Relaxed structures from a DFT study of Al(C2H5)3 adsorbed on Al-terminated θ-CuAl2(001) precovered with 6.2 C2H5 per nm²

They can include metastable forms and reference structures, such as a clean host or a free molecule. Learned potentials proposed many of the starting structures, and made any amorphous part.

A slab (Al65C24Cu24H60), relaxed in rev-vdW-DF2 with the first 48 atoms held:
173
Lattice="12.0884 0 0 0 12.0884 0 0 0 32.5" pbc="T T F"
Al 3.979 0.957 6
Al 10.023 0.957 6
Al 0.957 2.065 6
Al 7.001 2.065 6
Al 5.088 3.979 6
Al 11.132 3.979 6
Al 2.065 5.088 6
Al 8.11 5.088 6
Al 3.979 7.001 6
Al 10.023 7.001 6
Al 0.957 8.11 6
Al 7.001 8.11 6
Al 5.088 10.023 6
Al 11.132 10.023 6
Al 2.065 11.132 6
Al 8.11 11.132 6
Cu 0 0 7.218
Cu 6.044 0 7.218
Cu 3.022 3.022 7.218
Cu 9.066 3.022 7.218
Cu 0 6.044 7.218
Cu 6.044 6.044 7.218
Cu 3.022 9.066 7.218
Cu 9.066 9.066 7.218
Al 2.065 0.957 8.435
Al 8.11 0.957 8.435
Al 5.088 2.065 8.435
Al 11.132 2.065 8.435
Al 0.957 3.979 8.435
Al 7.001 3.979 8.435
Al 3.979 5.088 8.435
Al 10.023 5.088 8.435
Al 2.065 7.001 8.435
Al 8.11 7.001 8.435
Al 5.088 8.11 8.435
Al 11.132 8.11 8.435
Al 0.957 10.023 8.435
Al 7.001 10.023 8.435
Al 3.979 11.132 8.435
Al 10.023 11.132 8.435
Cu 0 0 9.653
Cu 6.044 0 9.653
Cu 3.022 3.022 9.653
Cu 9.066 3.022 9.653
Cu 0 6.044 9.653
Cu 6.044 6.044 9.653
Cu 3.022 9.066 9.653
Cu 9.066 9.066 9.653
Al 9.991 6.926 10.729
Al 11.217 9.937 10.717
Al 2.148 11.155 10.742
Al 9.954 0.938 10.806
Al 4.064 0.991 10.818
Al 0.92 2.155 10.763
Al 8.042 5.027 10.844
Al 2.067 5.087 10.767
Al 4.01 7.043 10.838
Al 8.07 11.129 10.812
Al 5.151 3.922 10.851
Al 11.093 4.048 10.861
Al 1.054 8.04 10.942
Al 6.92 8.156 10.874
Al 7.035 2.033 11.028
Al 5.083 10.079 11.045
Cu 3.021 3.013 12.05
Cu 9.079 9.034 12.032
Cu 0.017 0.051 12.055
Cu 9.039 3.078 12.203
Cu 0.079 5.989 12.187
Cu 6.038 6.031 12.153
Cu 3.051 9.107 12.241
Cu 6.088 0.025 12.295
Al 2.2 0.75 12.894
Al 11.265 2.22 12.895
Al 3.735 5.229 12.918
Al 8.383 6.914 12.947
Al 11.156 8.139 13.017
Al 10.086 11.103 12.952
Al 0.884 10.069 13.059
Al 7.45 10.326 13.367
Al 8.296 1.018 13.504
Al 4.683 1.718 13.465
Al 4.715 7.786 13.516
Al 1.277 4.047 13.579
Al 7.49 4.541 13.622
Al 10.323 4.959 13.559
Al 1.821 7.135 13.634
Al 4.1 10.99 13.713
H 5.247 3.696 14.923
H 1.787 2.08 15.036
H 3.573 3.224 15.037
C 4.597 2.83 15.139
C 1.178 2.958 15.344
H 4.61 6.206 15.317
H 6.211 6.873 15.254
C 7.266 9.886 15.294
H 0.139 2.577 15.354
C 5.157 7.167 15.385
H 8.094 7.872 15.44
H 10.843 0.491 15.518
C 8.735 1.095 15.498
C 10.835 5.005 15.513
H 11.934 5.023 15.51
H 6.229 9.563 15.46
H 7.159 3.072 15.633
C 7.508 4.111 15.587
C 1.606 7.731 15.558
H 2.351 8.541 15.631
H 9.002 2.136 15.722
H 8.595 4.046 15.747
H 0.629 8.228 15.686
H 9.291 9.14 15.682
C 3.731 11.058 15.725
H 9.725 11.223 15.741
H 3.08 11.954 15.71
H 10.64 7.161 15.809
H 7.357 10.855 15.81
C 8.239 8.874 15.879
H 3.035 10.225 15.925
C 9.881 0.2 15.977
H 10.563 4.066 16.027
H 7.817 0.884 16.076
C 10.336 6.217 16.294
H 9.242 6.236 16.374
H 2.713 6.087 16.505
C 4.8 2.339 16.567
H 5.795 1.899 16.73
H 5.809 4.951 16.696
C 1.828 6.719 16.679
H 5.543 11.882 16.656
H 4.055 1.58 16.833
C 1.552 3.342 16.777
H 2.509 3.875 16.846
C 6.902 4.887 16.755
H 7.279 5.916 16.825
H 0.969 6.047 16.78
C 4.949 7.745 16.783
H 4.038 8.349 16.877
C 4.721 11.193 16.885
H 8.13 8.762 16.973
H 10.018 0.267 17.071
H 5.799 8.365 17.092
H 0.784 3.983 17.23
H 5.17 10.237 17.162
H 4.691 3.161 17.293
H 10.741 6.242 17.322
H 1.631 2.44 17.408
H 4.871 6.935 17.528
H 7.15 4.386 17.707
H 1.969 7.213 17.655
H 4.215 11.579 17.786
H 2.84 9.449 18.786
C 2.706 9.438 19.881
H 1.932 8.687 20.104
H 2.285 10.417 20.161
H 4.436 8.179 20.293
H 4.789 9.884 20.34
C 4.015 9.146 20.632
H 6.735 7.606 22.183
H 7.097 9.334 22.17
Al 3.93 9.111 22.61
C 6.849 8.489 22.831
H 1.494 8.66 23.165
H 1.791 10.376 23.156
H 7.729 8.309 23.469
C 2.21 9.422 23.53
C 5.575 8.762 23.647
H 5.376 7.918 24.334
H 5.737 9.621 24.325
C 2.237 9.425 25.066
H 2.61 8.47 25.468
H 1.241 9.593 25.505
H 2.9 10.211 25.459
